Relaxed point defects in SnSi3Cd8O16 (C222)

Each is one defect in a periodic cell, named by the atoms that it adds and removes. Nearby atoms may have rearranged, and its site needn't be the most stable one. Unless it was free, the lattice is the bulk crystal's, which may come from another functional.

Cd in place of one Si atom (Cd25O48Si8Sn3, charge -2), loosely relaxed in r2SCAN:
84
Lattice="0 0 10.0088 -9.2035 -5.9397 0 9.2035 -5.9397 0" pbc="T T T"
Sn -3.063 -5.946 0.009
Cd 4.457 -3.063 0.656
Cd -1.387 -2.882 0.656
Cd 1.542 -8.916 0.963
O 4.046 -5.136 1.116
O -0.981 -0.808 1.116
O -4.133 -6.958 1.281
O -2.003 -4.925 1.281
O -0.823 -7.961 1.421
O -5.33 -3.909 1.426
O 0.687 -3.912 1.433
O 2.379 -2.029 1.431
O -2.593 -9.761 1.457
O 5.66 -8.065 1.456
O 1.064 -10.939 1.58
O 2.002 -6.889 1.581
Cd 6.134 -5.942 1.798
Cd -0.031 -5.96 1.982
Cd -6.102 -5.922 1.981
Si -1.647 -8.895 2.488
Si -4.492 -2.983 2.49
Si 1.533 -2.969 2.48
Cd 9.142 -5.951 3.239
Cd 3.125 -5.926 3.239
Cd -3.068 -5.941 3.25
O -0.679 -9.768 3.451
O 3.754 -8.043 3.457
O 2.526 -3.782 3.508
O 0.54 -2.156 3.508
O -2.545 -8.046 3.579
O -3.596 -3.838 3.577
O 7.093 -6.803 3.946
O 5.173 -5.077 3.948
O -5.14 -6.814 4.021
O 0.855 -6.838 4.003
O -0.998 -5.065 4.021
O -6.988 -5.035 4.003
Cd 1.533 -8.908 4.401
Cd -1.548 -2.96 4.374
Cd 4.613 -2.979 4.376
Si -6.109 -5.943 5.018
Si -0.027 -5.933 5.018
Si 6.134 -5.94 4.959
Cd -1.527 -8.904 5.605
Cd -4.61 -2.975 5.607
Cd 1.533 -2.969 5.62
O -7.071 -6.854 5.972
O 5.271 -6.849 5.989
O 0.934 -5.023 5.973
O 7.001 -5.03 5.986
O 0.389 -9.863 6.116
O 2.676 -7.958 6.12
O -0.95 -6.779 6.078
O -5.185 -5.102 6.081
O 3.668 -3.8 6.422
O -0.601 -2.143 6.419
O -3.625 -8.055 6.469
O -2.514 -3.825 6.468
Cd 3.125 -5.948 6.687
Cd 9.145 -5.933 6.688
Cd -3.069 -5.94 6.769
Si -4.593 -8.909 7.488
Si -1.542 -2.974 7.487
Cd 1.532 -8.913 7.643
Cd 6.134 -5.941 8.049
Cd -6.186 -5.976 8.056
Cd 0.052 -5.912 8.055
O -5.434 -7.982 8.549
O -0.704 -3.905 8.545
O 5.467 -3.895 8.53
O -2.395 -2.046 8.53
O 2.135 -4.861 8.609
O 0.93 -1.09 8.607
O -1.065 -10.855 8.712
O 4.134 -6.972 8.713
O -1.972 -6.911 8.714
O -4.161 -4.977 8.721
O 1.867 -10.416 9.164
O 1.201 -7.415 9.167
Cd 1.534 -2.975 9.329
Cd -1.717 -8.948 9.398
Cd -4.409 -2.938 9.397
Sn 0.281 -11.66 9.917
Sn 2.786 -6.17 9.918

Cd in place of one Si atom (Cd25O48Si8Sn3, charge -1, atomic moments summing to 0.9 μB), loosely relaxed in r2SCAN:
84
Lattice="0 0 10.0088 -9.2035 -5.9397 0 9.2035 -5.9397 0" pbc="T T T"
Sn -3.065 -5.943 0.02
Cd 4.46 -3.055 0.668
Cd -1.391 -2.888 0.667
Cd 1.538 -8.915 0.952
O 4.066 -5.132 1.125
O -1.003 -0.81 1.121
O -4.12 -6.962 1.3
O -2.016 -4.92 1.301
O -0.785 -7.971 1.424
O -5.363 -3.903 1.428
O 0.683 -3.909 1.438
O 2.385 -2.033 1.436
O 1.081 -10.955 1.538
O -2.565 -9.766 1.463
O 5.631 -8.058 1.463
O 1.986 -6.873 1.539
Cd 6.134 -5.942 1.81
Cd -6.091 -5.936 1.992
Cd -0.043 -5.946 1.992
Si -1.622 -8.896 2.492
Si -4.516 -2.984 2.494
Si 1.534 -2.97 2.484
Cd 9.15 -5.962 3.218
Cd 3.118 -5.917 3.219
Cd -3.068 -5.941 3.268
O -0.645 -9.768 3.461
O 3.717 -8.047 3.467
O 2.529 -3.78 3.513
O 0.538 -2.158 3.511
O -2.524 -8.053 3.586
O -3.615 -3.83 3.584
O 7.092 -6.813 3.947
O 5.177 -5.067 3.947
O 0.877 -6.831 3.995
O -7.008 -5.043 3.995
O -5.134 -6.796 4.05
O -1.002 -5.084 4.05
Cd 1.533 -8.909 4.295
Cd -4.595 -8.909 4.37
Cd -1.542 -2.972 4.368
Si 6.134 -5.941 4.947
Si -0.011 -5.95 5.03
Si -6.124 -5.928 5.03
Cd -1.542 -8.909 5.605
Cd -4.595 -2.972 5.605
Cd 1.534 -2.97 5.621
O -7.091 -6.838 5.982
O 5.236 -6.832 5.978
O 7.032 -5.05 5.979
O 0.954 -5.04 5.983
O 0.428 -9.868 6.106
O 2.636 -7.952 6.11
O -0.909 -6.82 6.096
O -5.225 -5.062 6.098
O 3.664 -3.771 6.42
O -0.597 -2.172 6.419
O -3.608 -8.047 6.482
O -2.529 -3.834 6.481
Cd 3.116 -5.909 6.695
Cd -0.049 -0.033 6.695
Cd -3.069 -5.941 6.782
Si -4.594 -8.894 7.495
Si -1.541 -2.99 7.494
Cd 1.533 -8.913 7.59
Cd -6.193 -5.968 8.075
Cd 0.059 -5.917 8.074
Cd 6.135 -5.941 8.052
O 5.452 -3.899 8.531
O -2.383 -2.044 8.531
O -5.428 -7.967 8.56
O 2.122 -4.867 8.621
O -0.709 -3.918 8.558
O 0.944 -1.08 8.619
O -1.081 -10.852 8.679
O 4.151 -6.971 8.682
O -1.951 -6.903 8.735
O -4.184 -4.981 8.74
O 1.772 -10.368 9.099
O 1.296 -7.459 9.101
Cd 1.533 -2.973 9.342
Cd -1.752 -8.955 9.407
Cd -4.381 -2.928 9.408
Sn 0.233 -11.667 9.91
Sn 2.835 -6.159 9.911

Cd in place of one Sn atom (Cd25O48Si9Sn2, charge -1, atomic moments summing to 0.9 μB), relaxed in r2SCAN:
84
Lattice="0 0 10.0088 -9.2035 -5.9397 0 9.2035 -5.9397 0" pbc="T T T"
Cd -1.501 -2.941 0.648
Cd -4.601 -8.909 0.701
Cd 1.505 -8.94 0.65
O -4.124 -6.885 1.326
O 1.996 -6.929 1.278
O -1.995 -4.95 1.279
O 4.126 -4.993 1.326
O 5.374 -7.931 1.404
O -5.37 -3.949 1.403
O 1.12 -10.861 1.459
O -2.449 -9.794 1.47
O -0.715 -7.964 1.455
O 0.717 -3.915 1.454
O 2.452 -2.085 1.468
O -1.12 -1.018 1.457
Cd -6.161 -5.945 1.943
Cd 6.161 -5.933 1.942
Cd 0.001 -5.939 1.951
Si -1.564 -8.887 2.518
Si -4.6 -2.97 2.472
Si 1.567 -2.991 2.516
Cd 0 0.001 3.217
Cd 3.075 -5.964 3.253
Cd -3.074 -5.915 3.253
O 3.598 -8.117 3.508
O -3.596 -3.762 3.51
O 0.604 -2.143 3.549
O -0.602 -9.734 3.552
O -2.514 -8.044 3.566
O 2.515 -3.834 3.566
O -5.157 -6.81 4.001
O 0.955 -6.815 4
O 7.068 -6.826 4.021
O -7.066 -5.055 4.021
O -0.952 -5.064 4
O 5.158 -5.069 4.001
Cd 1.51 -8.924 4.343
Cd -1.507 -2.956 4.342
Cd 4.603 -2.97 4.393
Si -6.118 -5.94 5.003
Si 0.001 -5.94 5.003
Si 6.119 -5.94 5.002
Cd -4.601 -2.97 5.612
Cd -1.508 -8.924 5.662
Cd 1.51 -2.956 5.661
O -7.065 -6.828 5.984
O -0.951 -6.816 6.005
O 5.159 -6.812 6.003
O -5.159 -5.068 6.004
O 0.953 -5.064 6.005
O 7.066 -5.052 5.984
O 2.515 -8.044 6.439
O -2.513 -3.836 6.438
O 0.605 -9.738 6.454
O -3.598 -8.116 6.496
O 3.6 -3.764 6.496
O -0.603 -2.146 6.452
Cd -3.075 -5.965 6.753
Cd 3.076 -5.915 6.752
Cd -0.001 -0.001 6.788
Si 1.565 -8.888 7.487
Si -1.564 -2.992 7.486
Si 4.602 -2.97 7.534
Cd -6.164 -5.934 8.062
Cd 0.001 -5.939 8.054
Cd 6.162 -5.945 8.063
O -1.119 -10.859 8.547
O 2.451 -9.791 8.538
O 0.713 -7.965 8.548
O -0.714 -3.914 8.549
O -2.45 -2.086 8.534
O 1.116 -1.017 8.546
O -5.375 -7.931 8.6
O 5.375 -3.948 8.602
O -1.995 -6.926 8.726
O 4.126 -6.884 8.68
O -4.127 -4.994 8.679
O 1.996 -4.951 8.726
Cd -4.601 -2.97 9.303
Cd -1.505 -8.938 9.353
Cd 1.51 -2.938 9.351
Cd 0 -11.877 10.007
Sn -3.075 -5.937 10.007
Sn 3.075 -5.938 10.008

Si in place of one O atom (Cd24O47Si10Sn3, charge +2), loosely relaxed in r2SCAN:
84
Lattice="0 0 10.0088 -9.2035 -5.9397 0 9.2035 -5.9397 0" pbc="T T T"
Sn 0.19 -11.64 0.131
Cd -1.592 -2.719 0.539
Cd 4.411 -3.132 0.653
Cd 1.819 -9.632 0.872
O 4.005 -5.255 1.085
O -2.357 -4.73 1.172
O -3.991 -7.1 1.342
O 0.568 -3.557 1.283
O -1.017 -0.772 1.336
O -2.465 -9.687 1.446
O 5.47 -8.024 1.392
O 2.452 -1.985 1.441
O 1.531 -6.469 1.46
O -5.28 -4.097 1.476
Cd -0.399 -5.381 1.685
O -0.757 -7.728 1.847
Cd 6.113 -5.913 1.798
Cd -5.946 -6.082 2.047
Si 0.873 -7.795 2.241
Si 1.53 -2.895 2.443
Si -4.535 -3.003 2.484
Si -1.692 -8.903 2.644
Cd 3.267 -5.875 3.174
Cd -3.117 -5.968 3.283
O 3.595 -8.068 3.388
Cd 9.058 -6.021 3.377
O 2.503 -3.838 3.375
O -0.617 -9.79 3.509
O -3.615 -3.797 3.598
O 0.589 -2.163 3.574
O -2.606 -8.115 3.732
O 0.842 -7.19 3.849
O -7.191 -5.196 3.938
O -0.921 -5.191 3.875
O 5.288 -5.035 3.93
O 7.035 -6.924 3.965
O -5.183 -6.836 4.086
Cd -1.498 -3.041 4.353
Cd 4.547 -3.003 4.406
Cd 1.616 -9.158 4.721
Si 0.024 -6.09 4.857
Si -6.216 -5.981 5.024
Si 6.176 -5.962 4.957
Cd -4.521 -2.962 5.629
Cd 1.5 -3.031 5.601
O 1.144 -5.253 5.67
Cd -1.561 -8.944 5.774
O 7.195 -5.137 5.945
O -7.168 -6.839 6.03
O -0.9 -6.845 5.964
O 5.163 -6.768 5.961
O -5.326 -5.005 5.977
O -2.491 -3.906 6.377
O 3.597 -3.751 6.406
O -0.548 -2.233 6.437
O 2.62 -8.141 6.464
O -3.6 -8.083 6.572
Cd -3.144 -5.969 6.683
Cd 3.123 -5.936 6.699
O 0.525 -9.577 6.835
Cd -0.051 -0.035 6.899
Si -1.534 -3.079 7.443
Si 4.552 -2.992 7.518
Si 1.72 -8.802 7.686
Cd 0.008 -5.987 7.927
Cd -6.204 -5.992 8.044
Cd 6.075 -6.044 8.071
O -0.704 -4.005 8.498
O 5.37 -3.998 8.517
O -2.447 -2.168 8.462
O -5.485 -8.022 8.595
O -4.135 -5.149 8.598
O 2.011 -4.946 8.592
O 2.539 -9.831 8.665
O 4.104 -7.027 8.682
O -1.17 -11.077 8.795
O 1.266 -7.632 8.769
O 0.995 -0.932 8.753
O -1.803 -7.027 8.872
Cd 1.456 -2.962 9.201
Cd -1.792 -9.112 9.259
Cd -4.487 -3.084 9.282
Sn 2.764 -6.232 9.853
Sn -3.107 -6.064 9.963

Si in place of one O atom (Cd24O47Si10Sn3, charge +4), loosely relaxed in r2SCAN:
84
Lattice="0 0 10.0088 -9.2035 -5.9397 0 9.2035 -5.9397 0" pbc="T T T"
Sn -2.948 -6.004 0.103
Cd 1.685 -9.304 0.407
Cd 4.154 -3.208 0.381
Cd -1.502 -3.055 1.093
O -3.625 -7.614 1.152
O 1.873 -7.183 1.209
O 4.14 -5.189 1.238
O 5.542 -8.218 1.353
O -5.501 -4.067 1.537
O 0.638 -3.835 1.495
O 2.443 -2.033 1.512
O -0.963 -0.819 1.504
O -2.129 -9.922 1.555
O -0.962 -7.903 1.563
O -2.052 -5.172 1.589
Si -0.432 -9.531 1.756
Si -2.49 -8.363 2.044
Cd 6.062 -6.093 1.969
Cd 0.119 -5.935 2.015
Cd -6.069 -6.043 2.076
Si -4.588 -3.059 2.486
Si 1.554 -2.968 2.557
O -0.193 -9.777 3.335
Cd 3.09 -5.944 3.251
O 3.683 -8.03 3.423
O 2.515 -3.856 3.533
Cd 0.019 -0.093 3.511
O -2.716 -8.093 3.591
O -3.627 -3.755 3.638
O 0.616 -2.159 3.633
Cd -3.006 -5.833 3.698
O 5.215 -5.05 3.899
O -5.11 -6.797 4.023
O 0.932 -6.755 4
O 7.09 -6.85 3.979
O -7.048 -5.106 3.979
O -0.948 -4.945 4.128
Cd 1.712 -8.86 4.287
Cd 4.498 -3.009 4.438
Cd -1.496 -2.906 4.515
Si 6.165 -5.882 4.931
Si -6.087 -5.926 5.029
Si 0.001 -5.911 5.055
Cd -1.427 -8.875 5.335
Cd 4.629 -8.831 5.651
Cd 1.551 -2.984 5.703
O 7.202 -4.98 5.815
O -7.075 -6.801 6.009
O -1.04 -6.805 5.951
O 5.229 -6.712 5.986
O -5.12 -5.045 6.017
O 0.95 -5.074 6.093
O 0.622 -9.71 6.339
O 2.574 -8.029 6.34
O 3.658 -3.812 6.417
O -3.623 -7.996 6.527
O -0.579 -2.209 6.541
Cd 0.041 -11.84 6.648
Cd 3.069 -5.92 6.731
Cd -3.097 -5.847 6.883
O -2.825 -3.536 7.158
Si 1.591 -8.861 7.363
Si -4.632 -8.871 7.469
Si -1.487 -2.816 7.772
Cd 6.018 -5.837 7.919
Cd -6.217 -5.973 8.052
Cd 0.103 -5.821 8.098
O 2.494 -9.776 8.412
Cd -1.512 -8.773 8.44
O 0.713 -7.942 8.393
O -1.103 -10.829 8.457
O -5.611 -8.048 8.504
O 5.47 -3.819 8.53
O 4.203 -7.026 8.654
O -1.87 -6.701 8.674
O 2.121 -4.984 8.778
O -0.699 -3.809 8.815
O -1.918 -1.583 8.825
O 1.06 -0.899 8.823
O -4.332 -5.238 9.034
Cd -4.457 -3.102 9.085
Cd 1.426 -2.987 9.332
Sn 8.677 -6.215 9.72
Sn 3.028 -6.224 9.989

Si in place of one O atom (Cd24O47Si10Sn3, charge -2), loosely relaxed in r2SCAN:
84
Lattice="0 0 10.0088 -9.2035 -5.9397 0 9.2035 -5.9397 0" pbc="T T T"
Sn -3.123 -6.094 0.033
Sn 3.281 -6.136 0.116
Cd 1.518 -8.951 0.623
Cd 4.501 -2.943 0.715
Cd -1.536 -3.148 0.951
O 4.806 -7.455 1.099
O 1.004 -10.947 1.26
O 1.99 -6.959 1.331
O -1.93 -5.265 1.314
O -1.189 -1 1.272
O -2.476 -9.772 1.415
O -0.638 -8.06 1.426
O -4.249 -6.896 1.4
O 4.019 -4.87 1.404
O -5.49 -3.821 1.37
O 2.188 -2.045 1.452
O 0.568 -3.932 1.555
Cd -6.196 -5.906 1.908
Cd 0.061 -6.028 2.019
Cd 6.103 -5.859 1.979
Si 4.562 -8.654 2.232
Si -1.584 -8.882 2.478
Si 1.433 -2.988 2.589
O -3.15 -3.193 2.656
Cd 9.048 -5.993 3.227
Cd 3.055 -5.908 3.305
Cd -3.05 -5.718 3.322
O -0.669 -9.767 3.517
O -2.509 -7.984 3.487
O 3.694 -8.044 3.493
O 2.368 -3.872 3.606
O 0.41 -2.18 3.604
O -5.947 -7.284 3.836
O -7.398 -5.12 3.901
O 7.009 -6.797 4.029
O -0.857 -5.067 4.048
O 5.243 -4.912 4.006
O 1.013 -6.829 4.069
Cd 1.552 -8.932 4.327
Cd -4.554 -8.791 4.425
Cd -1.673 -3.013 4.515
Si -6.41 -6.068 4.802
Si 6.134 -5.837 5.013
Si 0.062 -5.933 5.075
Si -4.496 -5.052 5.308
Cd -1.453 -8.923 5.558
Cd 4.441 -8.615 5.702
Cd 1.487 -2.908 5.656
O 5.082 -6.606 5.996
O 7.15 -5.08 6.034
O -0.803 -6.882 6.083
O -7.224 -6.687 6.078
O 0.975 -5.032 6.092
O 0.579 -9.712 6.428
O -3.455 -8.383 6.467
O 2.375 -7.909 6.464
O -2.033 -3.99 6.573
O 3.504 -3.639 6.63
O -0.457 -2.052 6.651
Cd 0.009 -11.814 6.797
Cd -2.889 -6.124 6.795
Cd 3.007 -5.784 6.865
Si 1.525 -8.876 7.478
Si -4.51 -8.958 7.577
Si -1.352 -3.005 7.644
Cd -5.976 -5.939 7.871
Cd 6.193 -6.024 8.046
Cd 0.049 -5.946 8.182
O 2.47 -9.838 8.412
O 4.124 -6.913 8.54
O 0.658 -8.065 8.612
O -5.092 -7.839 8.632
O 5.408 -4.051 8.634
O -2.373 -2.125 8.593
O -1.011 -11.02 8.741
O -1.974 -6.993 8.742
O -4.057 -4.991 8.769
O -0.513 -3.85 8.783
O 1.272 -1.036 8.769
O 2.075 -5.102 8.919
Cd -4.56 -2.985 9.102
Cd -1.526 -9.016 9.36
Cd 1.561 -3.096 9.482
Sn 0.05 -0.191 10.005

Si in place of one O atom (Cd24O47Si10Sn3, charge +3, atomic moments summing to 0.7 μB), loosely relaxed in r2SCAN:
84
Lattice="0 0 10.0088 -9.2035 -5.9397 0 9.2035 -5.9397 0" pbc="T T T"
Sn 0.117 -11.59 0.099
Cd -1.58 -2.72 0.573
Cd 1.827 -9.56 0.69
Cd 4.376 -3.115 0.667
O 3.984 -5.238 1.101
O -2.327 -4.736 1.224
O -3.987 -7.1 1.349
O 0.585 -3.577 1.284
O -2.452 -9.713 1.438
O 5.462 -8.02 1.394
O -5.328 -4.071 1.419
O -0.995 -0.738 1.354
O 1.575 -6.621 1.475
O 2.418 -1.939 1.457
Cd -0.348 -5.412 1.677
O -0.753 -7.747 1.823
Cd 6.095 -5.918 1.806
Cd -5.928 -6.058 2.058
Si 0.828 -7.84 2.326
Si -4.586 -2.999 2.457
Si 1.525 -2.885 2.45
Si -1.683 -8.925 2.631
Cd 3.254 -5.866 3.188
O 3.462 -8.084 3.291
Cd -3.105 -5.971 3.3
O -0.507 -9.76 3.429
O 2.51 -3.825 3.371
Cd -0.131 -0.09 3.416
O -3.688 -3.779 3.596
O 0.562 -2.184 3.582
O -2.575 -8.154 3.744
O 0.806 -7.225 3.892
O -7.17 -5.218 3.935
O -0.93 -5.209 3.868
O 5.286 -5.042 3.914
O 7.042 -6.93 3.95
O -5.146 -6.839 4.089
Cd -1.518 -3.052 4.354
Cd 4.553 -3.01 4.41
Cd 1.649 -9.195 4.75
Si -0.001 -6.092 4.88
Si 6.18 -5.966 4.939
Si -6.188 -5.994 5.027
Cd 1.497 -3.037 5.6
O 1.135 -5.26 5.67
Cd -4.501 -2.974 5.653
Cd -1.58 -8.932 5.807
O 5.163 -6.774 5.939
O 7.206 -5.132 5.912
O -7.147 -6.847 6.032
O -0.927 -6.828 5.997
O -5.31 -5.009 5.982
O -2.468 -3.888 6.395
O 3.59 -3.763 6.396
O 2.631 -8.135 6.462
O -0.527 -2.209 6.454
O -3.616 -8.081 6.604
Cd -3.12 -5.965 6.707
Cd 3.119 -5.936 6.69
O 0.521 -9.569 6.817
Cd -0.028 -0.022 6.877
Si -1.511 -3.056 7.459
Si 4.527 -3.006 7.523
Si 1.723 -8.807 7.666
Cd -6.166 -6.015 8.031
Cd 0.018 -5.983 7.955
Cd 6.069 -6.038 8.036
O -0.683 -3.979 8.521
O 5.339 -4.015 8.526
O -2.418 -2.139 8.483
O 2.551 -9.863 8.614
O -5.532 -8.055 8.601
O -4.119 -5.143 8.614
O 1.993 -4.957 8.607
O -1.196 -11.028 8.749
O 4.109 -7.028 8.673
O 1.285 -7.672 8.797
O 1.015 -0.871 8.79
O -1.792 -6.996 8.891
Cd -1.862 -9.078 9.248
Cd -4.446 -3.072 9.245
Cd 1.449 -2.943 9.203
Sn 2.787 -6.224 9.855
Sn -3.093 -6.04 9.992

Si in place of one O atom (Cd24O47Si10Sn3, charge -1, atomic moments summing to 0.6 μB), loosely relaxed in r2SCAN:
84
Lattice="0 0 10.0088 -9.2035 -5.9397 0 9.2035 -5.9397 0" pbc="T T T"
Sn 0 -0.202 0.022
Sn 3.29 -6.167 0.115
Cd 1.503 -8.964 0.636
Cd 4.506 -2.947 0.733
Cd -1.566 -3.153 0.947
O 4.825 -7.487 1.101
O -1.942 -5.271 1.229
O 1.002 -10.974 1.265
O 1.996 -6.976 1.332
O -5.478 -3.852 1.345
O -1.208 -1.024 1.31
O -2.466 -9.785 1.412
O -0.636 -8.059 1.426
O -4.244 -6.877 1.385
O 4.03 -4.888 1.389
O 2.223 -2.066 1.472
O 0.547 -3.914 1.587
Cd -6.203 -5.921 1.931
Cd 0.063 -6.025 1.981
Cd 6.099 -5.868 1.986
Si 4.559 -8.683 2.228
Si -1.577 -8.891 2.471
Si 1.443 -2.983 2.609
O -3.171 -3.257 2.685
Cd 9.064 -5.979 3.249
Cd 3.063 -5.912 3.296
Cd -2.976 -5.763 3.257
O -0.653 -9.766 3.516
O 3.682 -8.076 3.485
O -2.51 -8.002 3.485
O 2.388 -3.861 3.621
O 0.451 -2.148 3.634
O -5.893 -7.234 3.877
O -7.356 -5.101 3.95
O 1.032 -6.804 4.043
O 7.011 -6.794 4.047
O -0.849 -5.051 4.037
O 5.236 -4.92 3.993
Cd 1.525 -8.911 4.327
Cd -4.568 -8.814 4.405
Cd -1.644 -2.994 4.504
Si -6.387 -6.053 4.863
Si 6.13 -5.824 5.015
Si 0.084 -5.918 5.056
Si -4.456 -4.953 5.205
Cd -1.464 -8.912 5.558
Cd 4.412 -8.553 5.72
Cd 1.505 -2.897 5.677
O 5.075 -6.57 6.011
O 7.136 -5.046 6.031
O -0.78 -6.884 6.052
O 0.98 -5.02 6.09
O -7.169 -6.664 6.155
O 0.575 -9.728 6.433
O -3.493 -8.243 6.446
O 2.355 -7.897 6.469
O -2.076 -4.002 6.567
O 3.527 -3.609 6.635
O -0.483 -2.073 6.622
Cd -0.022 -11.827 6.792
Cd -2.815 -6.098 6.758
Cd 3.01 -5.758 6.878
Si 1.514 -8.879 7.477
Si -4.497 -8.901 7.573
Si -1.366 -3.02 7.638
Cd -6.125 -5.976 8.061
Cd 6.178 -6.017 8.057
Cd 0.067 -5.966 8.184
O 2.48 -9.827 8.409
O 4.133 -6.93 8.536
O 0.646 -8.084 8.62
O -4.088 -5.045 8.636
O 5.46 -3.998 8.592
O -2.385 -2.14 8.587
O -1.022 -11.036 8.739
O -5.066 -7.806 8.662
O -1.966 -6.997 8.713
O -0.526 -3.876 8.761
O 1.192 -1.1 8.801
O 2.082 -5.12 8.928
Cd -4.556 -3.019 9.088
Cd -1.527 -9.018 9.353
Cd 1.524 -3.144 9.531
Sn -3.16 -6.108 9.974

Si in place of one Cd atom (Cd23O48Si10Sn3, charge +2), loosely relaxed in r2SCAN:
84
Lattice="0 0 10.0088 -9.2035 -5.9397 0 9.2035 -5.9397 0" pbc="T T T"
Sn 0.047 -11.577 0.005
Sn -3.037 -5.879 0.06
Si 0.876 -8.456 0.437
Cd 4.372 -2.963 0.726
Cd -1.578 -2.769 0.716
O 1.018 -10.03 0.81
O 2.025 -7.431 0.94
O -2.304 -9.741 1.336
O -0.46 -7.941 1.337
O -4.044 -6.977 1.316
O -1.981 -4.863 1.337
O 4.024 -5.067 1.356
O -5.109 -4.038 1.434
O 0.758 -3.853 1.432
O -0.858 -0.715 1.39
O 5.537 -7.888 1.495
O 2.358 -1.901 1.529
Cd -6.026 -5.892 1.973
Cd 6.192 -5.835 1.955
Cd -0.056 -5.754 2.07
Si -1.429 -8.886 2.418
Si -4.507 -2.945 2.501
Si 1.548 -2.921 2.535
Cd -3.081 -5.876 3.299
O -0.456 -9.755 3.407
O 3.591 -8.075 3.432
Cd 3.13 -5.909 3.372
Cd -0.007 -0.05 3.444
O -2.298 -7.977 3.452
O 2.551 -3.768 3.527
O -3.581 -3.71 3.634
O 0.527 -2.187 3.595
O 0.955 -6.759 3.93
O -7.084 -5.102 3.927
O -5.113 -6.806 4.039
O 7.103 -6.793 4.019
O 5.233 -4.992 3.962
O -1 -5.076 4.083
Cd 1.574 -8.894 4.304
Cd -4.601 -8.883 4.416
Cd -1.547 -2.961 4.469
Si 0.004 -5.96 5.027
Si -6.13 -5.933 4.992
Si 6.129 -5.91 4.988
Cd -1.525 -8.927 5.562
Cd -4.592 -2.965 5.667
Cd 1.491 -2.967 5.651
O 5.113 -6.792 5.927
O -0.901 -6.877 6.046
O -7.1 -6.801 5.984
O 0.948 -5.074 6.019
O -5.196 -5.026 5.973
O 7.052 -5.041 6.013
O 3.556 -3.809 6.414
O 0.487 -9.759 6.506
O 2.304 -7.983 6.472
O -2.492 -3.827 6.536
O -0.571 -2.125 6.543
O -3.644 -8.129 6.615
Cd -3.075 -5.964 6.78
Cd 9.182 -5.952 6.81
Cd 3.031 -5.931 6.754
Si 1.52 -8.979 7.501
Si 4.477 -3.043 7.53
Si -1.53 -2.99 7.577
Cd 6.101 -6.057 8.005
Cd -6.119 -6.011 8.026
Cd -0.018 -5.947 8.045
O 2.498 -9.88 8.396
O -5.601 -8.088 8.597
O 4.125 -7.013 8.632
O 5.217 -4.073 8.587
O -0.638 -3.898 8.611
O -2.388 -2.084 8.643
O -1.182 -10.917 8.664
O -4.121 -5.075 8.679
O 0.65 -8.186 8.797
O -1.921 -6.895 8.811
O 1.94 -5.078 8.782
O 1.082 -0.842 8.839
Cd -2.015 -8.998 9.095
Cd 1.41 -2.972 9.325
Cd -4.764 -3.098 9.356
Sn 3.115 -6.059 9.976

Sn in place of one O atom (Cd24O47Si9Sn4, charge +2), loosely relaxed in r2SCAN:
84
Lattice="0 0 10.0088 -9.2035 -5.9397 0 9.2035 -5.9397 0" pbc="T T T"
Sn -2.913 -5.956 0.048
Sn 0.293 -11.653 0.137
Cd 0.712 -8.153 0.233
Cd 4.577 -3.024 0.593
Cd -1.512 -2.835 0.665
O -2.413 -9.785 1.327
O -3.858 -7.079 1.336
O 1.932 -6.697 1.273
O 4.206 -5.02 1.308
O -0.993 -0.811 1.278
O 5.446 -8.102 1.434
O -2.058 -4.836 1.372
O 0.634 -3.774 1.369
O 2.444 -2.096 1.401
O -0.963 -7.683 1.545
O -5.381 -4.143 1.626
Cd -5.79 -6.267 1.917
Cd 6.167 -5.966 1.861
Cd -0.012 -5.721 2.031
Sn 1.737 -9.777 2.084
Si -1.624 -8.89 2.442
Si 1.534 -2.962 2.468
Si -4.504 -3.055 2.574
O -0.452 -9.812 3.203
Cd 3.113 -5.957 3.223
Cd -2.959 -6.014 3.336
Cd 8.972 -6.087 3.382
O 3.608 -8.158 3.484
O 2.487 -3.829 3.483
O 0.581 -2.145 3.532
O -2.521 -8.245 3.653
O -3.583 -3.848 3.658
O -7.136 -5.055 3.836
O 6.978 -6.929 3.971
O -5.153 -6.79 4.027
O 0.995 -6.769 3.993
O -0.953 -5.064 4.015
O 5.177 -5.097 3.968
Cd -1.526 -3.014 4.443
Cd 4.555 -3.014 4.353
Cd 1.586 -8.728 4.652
Si 6.116 -5.965 4.979
Si -6.19 -5.916 4.952
Si 0.003 -5.948 5.003
Cd 1.504 -2.976 5.602
Cd -1.544 -8.942 5.669
Cd -4.493 -2.996 5.716
O -0.972 -6.858 5.939
O -7.195 -6.787 5.884
O 7.173 -5.109 5.901
O 5.183 -6.797 6.03
O 0.94 -5.067 6.004
O -5.312 -5.029 5.998
O 0.685 -9.838 6.389
O 3.565 -3.789 6.376
O -3.625 -8.131 6.515
O 2.663 -8.14 6.516
O -2.51 -3.929 6.523
O -0.623 -2.193 6.492
Cd -3.119 -6.018 6.808
Cd 3.096 -5.946 6.756
Cd -0.015 -0.059 6.851
Si 1.611 -8.988 7.461
Si -1.567 -3.042 7.543
Si 4.527 -3.03 7.464
Cd -6.148 -5.976 8.037
Cd -0.003 -5.859 7.952
Cd 6.193 -6.064 8.065
O 0.613 -7.931 8.201
O 5.331 -4.068 8.465
O 2.332 -9.844 8.641
O -5.474 -8.047 8.557
O 2.039 -4.963 8.65
O -0.69 -3.921 8.614
O -2.476 -2.156 8.578
O -1.918 -6.96 8.72
O 4.125 -6.97 8.713
O 1.072 -0.93 8.735
O -1 -10.974 8.761
O -4.157 -5.101 8.804
Cd -1.882 -9.074 9.103
Cd -4.651 -3.053 9.347
Cd 1.457 -2.965 9.273
Sn 3.121 -5.893 9.97
